Relaxed structures from a DFT study of Sn on Al's site at the antiphase boundary on (110) in AlAs (F-43m)

They can include metastable forms and reference structures, such as a clean host or a free molecule. Learned potentials proposed many of the starting structures, and made any amorphous part.

A guest at one site (Al107As108Sn, charge +1), relaxed in r2SCAN:
216
Lattice="0 11.3577 0 -12.0466 0 0 0 0 36.3408" pbc="T T T"
Al -10.038 3.059 0.881
Al -6.023 3.052 0.883
Al -2.009 3.059 0.881
As -8.028 4.471 0.877
As -4.019 4.471 0.877
As 0 4.473 0.878
Al -10.035 8.736 0.882
Al -6.023 8.735 0.886
Al -2.012 8.736 0.882
As 0 10.15 0.874
As -8.03 10.154 0.879
As -4.017 10.154 0.879
Al 0 0.241 2.841
Al -8.026 0.216 2.869
Al -4.021 0.216 2.869
As -10.034 1.636 2.912
As -6.023 1.636 2.915
As -2.013 1.636 2.913
Al -8.023 5.892 2.866
Al -4.024 5.892 2.866
Al 0 5.898 2.864
As -10.033 7.304 2.901
As -6.023 7.317 2.915
As -2.014 7.304 2.901
As 0 10.085 4.781
Al -10.04 3.103 4.883
Al -6.023 3.075 4.911
Al -2.007 3.103 4.883
As -8.026 4.489 4.874
As -4.021 4.489 4.874
As 0 4.495 4.872
Al -10 8.721 4.906
Al -2.046 8.721 4.906
Al -6.023 8.75 4.918
As -8.028 10.166 4.874
As -4.019 10.166 4.874
As -9.95 1.61 6.9
As -6.024 1.56 6.893
As -2.097 1.61 6.9
As -10.038 7.213 6.886
As -6.023 7.226 6.889
As -2.009 7.213 6.886
Sn -0.001 0.027 7.038
Al -7.996 0.062 6.985
Al -4.052 0.062 6.985
Al -8.023 5.757 6.982
Al -4.024 5.757 6.982
Al 0 5.757 6.981
Al -8.017 4.192 8.98
Al -4.03 4.192 8.98
Al 0 4.19 8.975
Al -8.014 9.86 8.982
Al -4.033 9.86 8.982
As -10.032 2.736 9.084
As -6.023 2.714 9.067
As -2.014 2.736 9.084
As -10.006 8.37 9.057
As -6.024 8.383 9.062
As -2.041 8.37 9.057
Al -0.001 9.73 9.134
Al -10.018 1.188 11.042
Al -6.024 1.186 11.038
Al -2.029 1.188 11.042
Al -6.024 6.866 11.043
As -8.026 5.456 11.083
As -4.021 5.456 11.083
As 0 5.456 11.079
Al -10.034 6.852 11.051
Al -2.013 6.851 11.051
As -8.026 11.13 11.08
As -4.021 11.13 11.08
As 0 11.158 11.097
As -10.038 2.626 13.037
As -6.024 2.623 13.036
As -2.009 2.626 13.037
As -10.039 8.305 13.035
As -6.024 8.304 13.038
As -2.009 8.305 13.035
Al -8.029 4.041 13.081
Al -4.019 4.041 13.081
Al 0 4.04 13.078
Al -8.029 9.719 13.083
Al -4.018 9.719 13.083
Al 0 9.716 13.091
Al -10.037 1.203 15.063
Al -6.024 1.203 15.062
Al -2.01 1.203 15.063
As -8.031 5.464 15.069
As -4.016 5.464 15.069
As 0 5.463 15.067
Al -10.039 6.88 15.062
Al -6.024 6.881 15.063
Al -2.008 6.88 15.062
As -8.031 11.143 15.07
As -4.016 11.143 15.07
As 0 11.146 15.071
As -10.039 2.623 17.068
As -6.024 2.623 17.068
As -2.008 2.623 17.068
Al -8.031 4.042 17.074
Al -4.016 4.042 17.074
Al 0 4.042 17.073
As -10.039 8.301 17.067
As -6.024 8.301 17.068
As -2.008 8.301 17.067
Al -8.031 9.72 17.074
Al -4.016 9.72 17.074
Al 0 9.719 17.075
Al -10.039 1.201 19.086
Al -6.024 1.201 19.086
Al -2.008 1.201 19.086
As -8.031 5.464 19.066
As -4.016 5.464 19.066
As 0 5.464 19.065
Al -10.039 6.88 19.086
Al -6.024 6.88 19.087
Al -2.008 6.88 19.086
As -8.031 11.142 19.066
As -4.016 11.142 19.066
As 0 11.143 19.066
As -10.039 2.623 21.098
As -6.024 2.623 21.099
As -2.008 2.623 21.098
Al -8.031 4.038 21.066
Al -4.016 4.038 21.066
Al 0 4.038 21.065
As -10.039 8.302 21.098
As -6.024 8.302 21.099
As -2.008 8.302 21.098
Al -8.031 9.717 21.066
Al -4.016 9.717 21.066
Al 0 9.717 21.066
Al -10.039 1.18 23.104
Al -6.024 1.18 23.104
Al -2.008 1.18 23.104
As -8.031 5.456 23.053
As -4.016 5.456 23.053
As 0 5.456 23.053
Al -10.039 6.859 23.103
Al -6.024 6.859 23.104
Al -2.008 6.859 23.103
As -8.031 11.134 23.053
As -4.016 11.134 23.053
As 0 11.134 23.053
As -10.039 2.716 25.062
As -6.024 2.716 25.062
As -2.008 2.716 25.062
As -10.039 8.395 25.062
As -6.024 8.395 25.063
As -2.008 8.395 25.062
Al -8.031 4.174 25.154
Al -4.016 4.174 25.154
Al 0 4.174 25.154
Al -8.031 9.853 25.154
Al -4.016 9.853 25.154
Al 0 9.853 25.154
Al -8.031 0.086 27.132
Al -4.016 0.086 27.132
Al 0 0.086 27.132
Al -8.031 5.765 27.132
Al -4.016 5.765 27.132
Al 0 5.765 27.132
As -10.039 1.544 27.225
As -6.024 1.544 27.224
As -2.008 1.544 27.225
As -10.039 7.223 27.224
As -6.024 7.223 27.225
As -2.008 7.223 27.224
Al -10.039 3.08 29.182
Al -6.024 3.08 29.182
Al -2.008 3.08 29.182
As -8.031 4.483 29.234
As -4.016 4.483 29.234
As 0 4.483 29.234
Al -10.039 8.759 29.182
Al -6.024 8.759 29.183
Al -2.008 8.759 29.182
As -8.031 10.162 29.234
As -4.016 10.162 29.234
As 0 10.162 29.234
Al -8.031 0.221 31.221
Al -4.016 0.221 31.221
Al 0 0.221 31.22
As -10.039 1.636 31.189
As -6.024 1.636 31.189
As -2.008 1.636 31.189
Al -8.031 5.9 31.22
Al -4.016 5.9 31.22
Al 0 5.9 31.22
As -10.039 7.315 31.188
As -6.024 7.315 31.189
As -2.008 7.315 31.188
Al -10.039 3.058 33.2
Al -6.023 3.058 33.2
Al -2.008 3.058 33.2
As -8.031 4.475 33.221
As -4.016 4.475 33.221
As 0 4.475 33.222
Al -10.039 8.736 33.199
Al -6.023 8.736 33.201
Al -2.008 8.736 33.199
As -8.031 10.153 33.221
As -4.016 10.153 33.221
As 0 10.152 33.22
Al -8.031 0.217 35.213
Al -4.016 0.217 35.213
Al 0 0.218 35.209
As -10.039 1.636 35.22
As -6.023 1.634 35.218
As -2.008 1.636 35.22
Al -8.03 5.896 35.213
Al -4.017 5.896 35.213
Al 0 5.897 35.213
As -10.039 7.315 35.219
As -6.023 7.316 35.221
As -2.008 7.315 35.219

A guest at one site (Al107As108Sn, charge +1), relaxed in r2SCAN:
216
Lattice="0 11.3577 0 -12.0466 0 0 0 0 36.3408" pbc="T T T"
Al -10.039 3.083 0.833
Al -6.018 3.056 0.882
Al -2.014 3.056 0.882
As -8.025 4.479 0.872
As -4.016 4.478 0.878
As -0.006 4.479 0.872
Al -10.039 8.737 0.882
Al -6.015 8.736 0.879
Al -2.017 8.736 0.879
As -8.027 10.148 0.868
As -0.005 10.148 0.869
As -4.016 10.161 0.876
As -10.039 1.565 2.799
Al -8.025 5.932 2.834
Al -0.007 5.933 2.834
Al -7.99 0.186 2.871
Al -4.016 0.21 2.878
Al -0.042 0.186 2.871
As -6.018 1.64 2.914
As -2.014 1.64 2.914
Al -4.016 5.897 2.869
As -10.039 7.327 2.918
As -6.013 7.329 2.915
As -2.019 7.329 2.915
Sn -10.04 3.06 4.943
Al -5.983 3.054 4.927
Al -2.05 3.054 4.927
As -4.016 4.502 4.881
As -7.922 4.572 4.88
As -0.111 4.572 4.88
Al -10.039 8.757 4.931
Al -6.018 8.754 4.93
Al -2.014 8.754 4.93
As -8.03 10.16 4.881
As -4.016 10.167 4.881
As -0.002 10.161 4.882
As -6.014 1.551 6.903
As -2.018 1.551 6.903
As -10.039 7.234 6.9
As -6.015 7.235 6.906
As -2.016 7.235 6.906
Al -7.972 0.043 7.001
Al -0.061 0.043 7.001
Al -4.016 0.074 6.993
As -10.039 1.435 7.023
Al -8.025 5.792 7.033
Al -4.016 5.762 7.001
Al -0.007 5.791 7.033
Al -8.021 4.173 8.99
Al -4.016 4.178 8.983
Al -0.01 4.173 8.99
Al -8.025 9.84 9.003
Al -0.008 9.84 9.003
Al -4.016 9.86 8.988
As -10.039 2.724 9.109
As -6.019 2.713 9.071
As -2.012 2.713 9.071
As -10.039 8.393 9.072
As -6.015 8.391 9.078
As -2.017 8.391 9.078
Al -6.022 1.181 11.044
Al -2.01 1.18 11.044
Al -10.039 6.858 11.043
Al -6.02 6.855 11.045
Al -2.012 6.855 11.045
Al -10.039 1.173 11.069
As -4.016 5.449 11.083
As -8.032 5.454 11.083
As 0 5.454 11.083
As -8.029 11.134 11.086
As -4.016 11.135 11.084
As -0.002 11.134 11.086
As -10.039 2.626 13.049
As -6.024 2.622 13.038
As -2.008 2.622 13.038
As -10.039 8.301 13.036
As -6.023 8.3 13.038
As -2.009 8.3 13.037
Al -8.03 4.039 13.082
Al -4.016 4.036 13.082
Al -0.002 4.039 13.082
Al -8.03 9.714 13.082
Al -4.016 9.716 13.08
Al -0.002 9.714 13.082
Al -10.039 1.198 15.068
Al -6.024 1.199 15.062
Al -2.008 1.199 15.062
As -8.031 5.463 15.07
As -4.016 5.461 15.07
As -0.001 5.463 15.07
Al -10.039 6.879 15.061
Al -6.023 6.879 15.062
Al -2.009 6.879 15.062
As -8.032 11.14 15.071
As -4.016 11.14 15.069
As -0.001 11.14 15.071
As -10.04 2.621 17.071
As -6.024 2.62 17.067
As -2.008 2.62 17.067
Al -8.031 4.039 17.073
Al -4.016 4.039 17.072
Al -0.001 4.039 17.073
As -10.04 8.299 17.068
As -6.024 8.299 17.068
As -2.009 8.299 17.068
Al -8.032 9.717 17.073
Al -4.016 9.718 17.073
Al -0.001 9.717 17.073
Al -10.04 1.199 19.086
Al -6.024 1.199 19.084
Al -2.009 1.199 19.084
As -8.032 5.462 19.065
As -4.016 5.461 19.065
As -0.001 5.462 19.065
Al -10.04 6.878 19.084
Al -6.024 6.878 19.084
Al -2.009 6.878 19.084
As -8.032 11.14 19.066
As -4.016 11.141 19.065
As -0.001 11.14 19.066
As -10.04 2.622 21.098
As -6.024 2.622 21.097
As -2.009 2.622 21.097
Al -8.032 4.037 21.063
Al -4.017 4.036 21.063
Al -0.001 4.037 21.063
As -10.04 8.301 21.097
As -6.024 8.301 21.097
As -2.009 8.301 21.098
Al -8.032 9.715 21.063
Al -4.017 9.716 21.063
Al -0.001 9.715 21.063
Al -10.04 1.178 23.1
Al -6.025 1.178 23.1
Al -2.009 1.178 23.1
As -8.032 5.455 23.051
As -4.017 5.454 23.051
As -0.001 5.455 23.051
Al -10.04 6.857 23.1
Al -6.024 6.857 23.1
Al -2.009 6.857 23.1
As -8.032 11.133 23.051
As -4.017 11.133 23.051
As -0.001 11.133 23.051
As -10.04 2.715 25.059
As -6.024 2.715 25.06
As -2.009 2.715 25.06
As -10.04 8.394 25.06
As -6.024 8.394 25.06
As -2.009 8.394 25.06
Al -8.032 4.173 25.15
Al -4.017 4.173 25.151
Al -0.001 4.173 25.15
Al -8.032 9.852 25.151
Al -4.017 9.852 25.151
Al -0.001 9.852 25.151
Al -8.032 0.086 27.128
Al -4.016 0.086 27.128
Al -0.001 0.086 27.128
Al -8.032 5.765 27.127
Al -4.016 5.764 27.128
Al -0.001 5.765 27.127
As -10.04 1.543 27.22
As -6.024 1.543 27.222
As -2.009 1.543 27.222
As -10.04 7.222 27.222
As -6.024 7.222 27.221
As -2.009 7.222 27.222
Al -10.04 3.08 29.174
Al -6.024 3.08 29.177
Al -2.009 3.08 29.177
As -8.032 4.483 29.231
As -4.016 4.482 29.231
As -0.001 4.483 29.231
Al -10.04 8.758 29.177
Al -6.024 8.758 29.177
Al -2.009 8.759 29.177
As -8.032 10.161 29.231
As -4.016 10.162 29.231
As -0.001 10.161 29.231
Al -8.031 0.221 31.215
Al -4.016 0.222 31.216
Al -0.002 0.221 31.215
As -10.04 1.635 31.179
As -6.024 1.637 31.185
As -2.008 1.637 31.185
Al -8.032 5.902 31.214
Al -4.016 5.9 31.215
Al -0.001 5.902 31.214
As -10.04 7.316 31.186
As -6.024 7.316 31.185
As -2.009 7.316 31.185
Al -10.04 3.061 33.183
Al -6.024 3.059 33.194
Al -2.009 3.059 33.194
As -8.032 4.476 33.216
As -4.016 4.474 33.217
As -0.001 4.476 33.216
Al -10.04 8.739 33.195
Al -6.022 8.738 33.194
Al -2.01 8.738 33.194
As -8.031 10.154 33.217
As -4.016 10.156 33.219
As -0.002 10.154 33.217
Al -8.026 0.219 35.206
Al -4.016 0.22 35.209
Al -0.006 0.219 35.206
As -10.039 1.633 35.2
As -6.023 1.64 35.217
As -2.009 1.64 35.217
Al -8.03 5.902 35.203
Al -4.016 5.894 35.207
Al -0.002 5.902 35.203
As -10.039 7.318 35.218
As -6.021 7.316 35.215
As -2.011 7.316 35.215

A guest at one site (Al107As108Sn, charge +1), relaxed in r2SCAN:
216
Lattice="0 11.3577 0 -12.0466 0 0 0 0 36.3408" pbc="T T T"
As 0 10.068 0.76
Al -10.03 3.088 0.854
Al -6.024 3.052 0.887
Al -2.017 3.088 0.854
As -8.02 4.486 0.88
As -4.028 4.486 0.88
As 0 4.482 0.884
Al -9.995 8.694 0.885
Al -6.024 8.723 0.893
Al -2.052 8.694 0.885
As -8.027 10.153 0.878
As -4.02 10.153 0.878
Al -7.991 0.188 2.886
Al -4.056 0.188 2.886
Sn -0.001 0.203 2.886
As -6.024 1.649 2.925
As -9.93 1.718 2.926
As -2.118 1.718 2.926
Al -8.025 5.895 2.887
Al -4.022 5.895 2.887
Al -0.001 5.895 2.888
As -10.038 7.311 2.925
As -6.024 7.319 2.925
As -2.009 7.311 2.924
Al -6.024 3.074 4.947
As -8.021 4.495 4.89
As -4.027 4.495 4.89
As 0 4.491 4.887
Al -9.994 8.717 4.949
Al -6.024 8.748 4.94
Al -2.053 8.717 4.949
As -8.027 10.165 4.893
As -4.021 10.165 4.893
Al -10.032 3.11 4.986
Al -2.016 3.11 4.986
As -0.001 10.082 5.018
As -6.024 1.547 6.906
As -10.03 1.552 6.915
As -2.017 1.551 6.915
As -10.034 7.21 6.917
As -6.024 7.23 6.907
As -2.013 7.21 6.917
Al -8.025 0.083 7.005
Al -4.022 0.083 7.005
Al -8.019 5.76 7.008
Al -4.028 5.76 7.008
Al -0.001 5.759 7.005
Al 0 0.121 7.054
Al -8.025 4.175 8.989
Al -4.022 4.174 8.989
Al 0 4.176 8.989
Al 0 9.844 9
Al -8.029 9.855 8.986
Al -4.018 9.855 8.986
As -10.037 2.721 9.08
As -6.024 2.711 9.074
As -2.01 2.721 9.08
As -10.035 8.395 9.071
As -6.024 8.397 9.072
As -2.012 8.395 9.071
Al -10.037 1.18 11.044
Al -6.024 1.178 11.042
Al -2.009 1.18 11.044
Al -10.038 6.86 11.042
Al -6.023 6.862 11.041
Al -2.009 6.86 11.042
As -8.03 5.457 11.081
As -4.017 5.457 11.081
As 0 5.458 11.081
As -8.032 11.134 11.082
As -4.015 11.134 11.082
As 0 11.136 11.085
As -10.039 2.626 13.036
As -6.023 2.625 13.035
As -2.008 2.626 13.036
As -10.039 8.303 13.036
As -6.023 8.304 13.036
As -2.008 8.303 13.036
Al -8.03 4.04 13.077
Al -4.016 4.04 13.077
Al 0 4.04 13.077
Al -8.031 9.718 13.078
Al -4.016 9.718 13.078
Al 0 9.717 13.08
Al -10.038 1.202 15.058
Al -6.023 1.202 15.057
Al -2.008 1.202 15.058
As -8.031 5.464 15.067
As -4.016 5.464 15.067
As 0 5.464 15.067
Al -10.039 6.88 15.057
Al -6.023 6.88 15.057
Al -2.008 6.88 15.057
As -8.031 11.143 15.067
As -4.015 11.143 15.067
As 0 11.144 15.068
As -10.039 2.623 17.065
As -6.023 2.623 17.065
As -2.008 2.623 17.065
Al -8.031 4.041 17.068
Al -4.015 4.041 17.068
Al 0 4.041 17.068
As -10.039 8.302 17.065
As -6.023 8.302 17.065
As -2.008 8.302 17.065
Al -8.031 9.72 17.068
Al -4.015 9.72 17.068
Al 0 9.72 17.068
Al -10.038 1.201 19.08
Al -6.023 1.201 19.079
Al -2.007 1.201 19.08
As -8.031 5.464 19.062
As -4.015 5.464 19.062
As 0 5.464 19.062
Al -10.038 6.88 19.079
Al -6.023 6.88 19.079
Al -2.007 6.88 19.079
As -8.031 11.142 19.062
As -4.015 11.142 19.062
As 0 11.142 19.062
As -10.038 2.623 21.094
As -6.023 2.623 21.094
As -2.007 2.623 21.094
Al -8.031 4.038 21.058
Al -4.015 4.038 21.058
Al 0 4.038 21.059
As -10.038 8.302 21.094
As -6.023 8.302 21.094
As -2.007 8.302 21.094
Al -8.031 9.717 21.058
Al -4.015 9.717 21.058
Al 0 9.717 21.058
As -8.031 5.455 23.048
As -4.015 5.455 23.048
As 0 5.455 23.048
As -8.031 11.134 23.048
As -4.015 11.134 23.048
As 0 11.134 23.047
Al -10.038 1.179 23.095
Al -6.023 1.179 23.095
Al -2.007 1.179 23.095
Al -10.038 6.858 23.095
Al -6.023 6.858 23.095
Al -2.007 6.858 23.095
As -10.038 2.716 25.056
As -6.023 2.715 25.056
As -2.008 2.716 25.056
Al -8.03 4.173 25.146
Al -4.015 4.173 25.146
Al 0 4.173 25.146
As -10.038 8.394 25.056
As -6.023 8.394 25.056
As -2.007 8.394 25.056
Al -8.031 9.852 25.146
Al -4.015 9.852 25.146
Al 0 9.852 25.145
Al -8.031 0.085 27.124
Al -4.015 0.085 27.124
Al 0 0.086 27.12
Al -8.03 5.764 27.123
Al -4.016 5.764 27.123
Al 0 5.764 27.124
As -10.039 1.543 27.218
As -6.023 1.542 27.218
As -2.008 1.543 27.218
As -10.038 7.221 27.218
As -6.023 7.222 27.218
As -2.008 7.221 27.218
Al -10.038 3.079 29.172
Al -6.023 3.078 29.173
Al -2.008 3.079 29.172
As -8.03 4.481 29.228
As -4.016 4.481 29.228
As 0 4.482 29.229
Al -10.038 8.756 29.172
Al -6.023 8.757 29.173
Al -2.008 8.756 29.172
As -8.031 10.159 29.228
As -4.015 10.159 29.228
As 0 10.158 29.223
Al -8.031 0.219 31.211
Al -4.016 0.219 31.211
Al 0 0.221 31.201
As -10.038 1.635 31.181
As -6.023 1.633 31.181
As -2.008 1.635 31.181
Al -8.029 5.897 31.211
Al -4.017 5.898 31.212
Al 0 5.898 31.213
As -10.038 7.313 31.182
As -6.023 7.315 31.184
As -2.008 7.313 31.182
Al -10.037 3.059 33.187
Al -6.023 3.051 33.191
Al -2.01 3.059 33.187
As -8.028 4.471 33.214
As -4.019 4.471 33.214
As 0 4.472 33.217
Al -10.034 8.734 33.19
Al -6.023 8.736 33.192
Al -2.013 8.734 33.19
As 0 10.147 33.201
As -8.031 10.154 33.216
As -4.016 10.154 33.216
Al -8.026 0.213 35.208
Al -4.021 0.213 35.208
Al 0 0.241 35.161
As -10.033 1.638 35.215
As -6.024 1.637 35.219
As -2.014 1.638 35.215
Al -8.022 5.891 35.203
Al -4.026 5.891 35.203
Al 0 5.891 35.208
As -10.034 7.304 35.207
As -6.024 7.32 35.215
As -2.013 7.304 35.207

A guest at one site (Al107As108Sn, charge +1), relaxed in r2SCAN:
216
Lattice="0 11.3577 0 -12.0466 0 0 0 0 36.3408" pbc="T T T"
Al -5.982 3.024 0.905
Al -2.051 3.024 0.905
Sn -10.04 3.053 0.908
As -4.016 4.488 0.89
As -7.918 4.56 0.89
As -0.115 4.56 0.89
Al -10.039 8.732 0.905
Al -6.016 8.73 0.905
Al -2.015 8.73 0.905
As -8.03 10.147 0.889
As -0.002 10.147 0.889
As -4.016 10.156 0.89
Al -7.987 0.179 2.904
Al -4.016 0.207 2.898
Al -0.045 0.179 2.904
As -6.019 1.637 2.936
As -2.013 1.637 2.936
Al -8.023 5.931 2.942
Al -4.016 5.894 2.906
Al -0.008 5.932 2.942
As -10.039 7.325 2.932
As -6.012 7.328 2.936
As -2.02 7.328 2.936
As -10.039 1.552 3.046
As -8.027 4.482 4.896
As -4.016 4.484 4.893
As -0.005 4.482 4.896
As -8.028 10.154 4.906
As -4.016 10.169 4.896
As -0.004 10.154 4.905
Al -10.039 3.099 4.998
Al -6.018 3.075 4.953
Al -2.014 3.075 4.953
Al -10.039 8.755 4.954
Al -6.014 8.756 4.958
Al -2.018 8.756 4.958
As -10.039 1.54 6.923
As -6.022 1.546 6.908
As -2.009 1.546 6.908
As -10.039 7.222 6.907
As -6.021 7.221 6.909
As -2.011 7.221 6.909
Al -8.026 0.086 7.009
Al -4.016 0.087 7.006
Al -0.006 0.086 7.009
Al -8.03 5.766 7.009
Al -4.016 5.76 7.006
Al -0.002 5.766 7.009
Al -8.031 4.174 8.987
Al -4.016 4.174 8.985
Al -0.001 4.175 8.987
Al -8.03 9.852 8.985
Al -4.016 9.853 8.984
Al -0.002 9.852 8.985
As -10.039 2.718 9.081
As -6.024 2.716 9.072
As -2.008 2.717 9.072
As -10.039 8.395 9.07
As -6.023 8.394 9.071
As -2.009 8.394 9.071
Al -10.039 1.178 11.043
Al -6.024 1.179 11.038
Al -2.008 1.179 11.037
Al -10.039 6.859 11.037
Al -6.023 6.859 11.038
Al -2.009 6.859 11.038
As -8.031 5.457 11.08
As -4.016 5.455 11.08
As -0.001 5.457 11.08
As -8.031 11.134 11.08
As -4.016 11.134 11.079
As -0.001 11.134 11.08
As -10.039 2.624 13.036
As -6.024 2.624 13.033
As -2.008 2.624 13.033
As -10.039 8.303 13.033
As -6.023 8.303 13.033
As -2.008 8.303 13.033
Al -8.031 4.039 13.074
Al -4.016 4.038 13.074
Al -0.001 4.039 13.074
Al -8.031 9.717 13.074
Al -4.016 9.718 13.073
Al -0.001 9.717 13.074
Al -10.039 1.201 15.055
Al -6.024 1.201 15.053
Al -2.008 1.201 15.053
As -8.031 5.464 15.065
As -4.016 5.463 15.065
As -0.001 5.464 15.065
Al -10.039 6.88 15.053
Al -6.023 6.88 15.053
Al -2.008 6.88 15.053
As -8.031 11.142 15.065
As -4.016 11.142 15.065
As 0 11.142 15.065
As -10.039 2.623 17.063
As -6.024 2.622 17.063
As -2.008 2.622 17.063
Al -8.031 4.041 17.064
Al -4.016 4.041 17.064
Al -0.001 4.041 17.064
As -10.039 8.301 17.063
As -6.024 8.301 17.063
As -2.008 8.301 17.063
Al -8.031 9.719 17.064
Al -4.016 9.72 17.064
Al -0.001 9.72 17.064
Al -10.039 1.201 19.076
Al -6.024 1.201 19.076
Al -2.008 1.201 19.076
As -8.031 5.464 19.06
As -4.016 5.463 19.06
As -0.001 5.464 19.06
Al -10.039 6.88 19.076
Al -6.024 6.88 19.076
Al -2.008 6.88 19.076
As -8.031 11.142 19.06
As -4.016 11.142 19.06
As 0 11.142 19.06
As -10.039 2.624 21.092
As -6.024 2.624 21.092
As -2.008 2.624 21.092
Al -8.031 4.038 21.055
Al -4.016 4.038 21.055
Al -0.001 4.038 21.055
As -10.039 8.302 21.092
As -6.024 8.302 21.092
As -2.008 8.302 21.092
Al -8.031 9.717 21.055
Al -4.016 9.717 21.055
Al -0.001 9.717 21.055
As -8.031 5.456 23.046
As -4.016 5.456 23.046
As 0 5.456 23.046
As -8.031 11.134 23.046
As -4.016 11.135 23.046
As 0 11.134 23.046
Al -10.039 1.179 23.09
Al -6.024 1.18 23.091
Al -2.008 1.18 23.091
Al -10.039 6.859 23.091
Al -6.024 6.859 23.091
Al -2.008 6.859 23.091
As -10.039 2.717 25.052
As -6.024 2.716 25.054
As -2.008 2.716 25.054
Al -8.031 4.174 25.143
Al -4.016 4.174 25.143
Al 0 4.174 25.143
As -10.039 8.395 25.054
As -6.024 8.395 25.054
As -2.008 8.395 25.054
Al -8.031 9.853 25.142
Al -4.016 9.853 25.143
Al -0.001 9.853 25.142
Al -8.031 0.086 27.12
Al -4.016 0.086 27.121
Al -0.001 0.086 27.12
Al -8.031 5.766 27.12
Al -4.016 5.765 27.12
Al -0.001 5.766 27.12
As -10.039 1.543 27.212
As -6.024 1.544 27.216
As -2.008 1.544 27.216
As -10.039 7.223 27.217
As -6.023 7.223 27.216
As -2.009 7.223 27.216
Al -10.039 3.081 29.16
Al -6.023 3.079 29.169
Al -2.008 3.079 29.169
As -8.031 4.483 29.225
As -4.016 4.482 29.226
As -0.001 4.483 29.225
Al -10.039 8.759 29.17
Al -6.022 8.758 29.17
Al -2.01 8.758 29.17
As -8.031 10.161 29.226
As -4.016 10.163 29.227
As -0.001 10.161 29.226
Al -8.026 0.22 31.207
Al -4.016 0.221 31.21
Al -0.006 0.22 31.207
As -10.039 1.631 31.168
As -6.023 1.638 31.182
As -2.009 1.638 31.182
Al -8.03 5.902 31.205
Al -4.016 5.895 31.209
Al -0.002 5.902 31.205
As -10.039 7.315 31.182
As -6.021 7.314 31.18
As -2.011 7.314 31.18
Al -10.039 3.081 33.147
Al -6.018 3.054 33.193
Al -2.014 3.054 33.193
As -8.026 4.476 33.214
As -4.016 4.475 33.218
As -0.006 4.476 33.214
Al -10.039 8.734 33.192
Al -6.015 8.733 33.189
Al -2.017 8.733 33.189
As -8.027 10.145 33.208
As -0.005 10.145 33.208
As -4.016 10.159 33.216
As -10.039 1.557 35.111
Al -7.987 0.177 35.214
Al -4.016 0.205 35.22
Al -0.044 0.177 35.214
As -6.018 1.638 35.219
As -2.013 1.638 35.219
Al -8.024 5.928 35.177
Al -4.016 5.891 35.212
Al -0.008 5.928 35.177
As -10.039 7.325 35.224
As -6.012 7.328 35.22
As -2.02 7.328 35.22
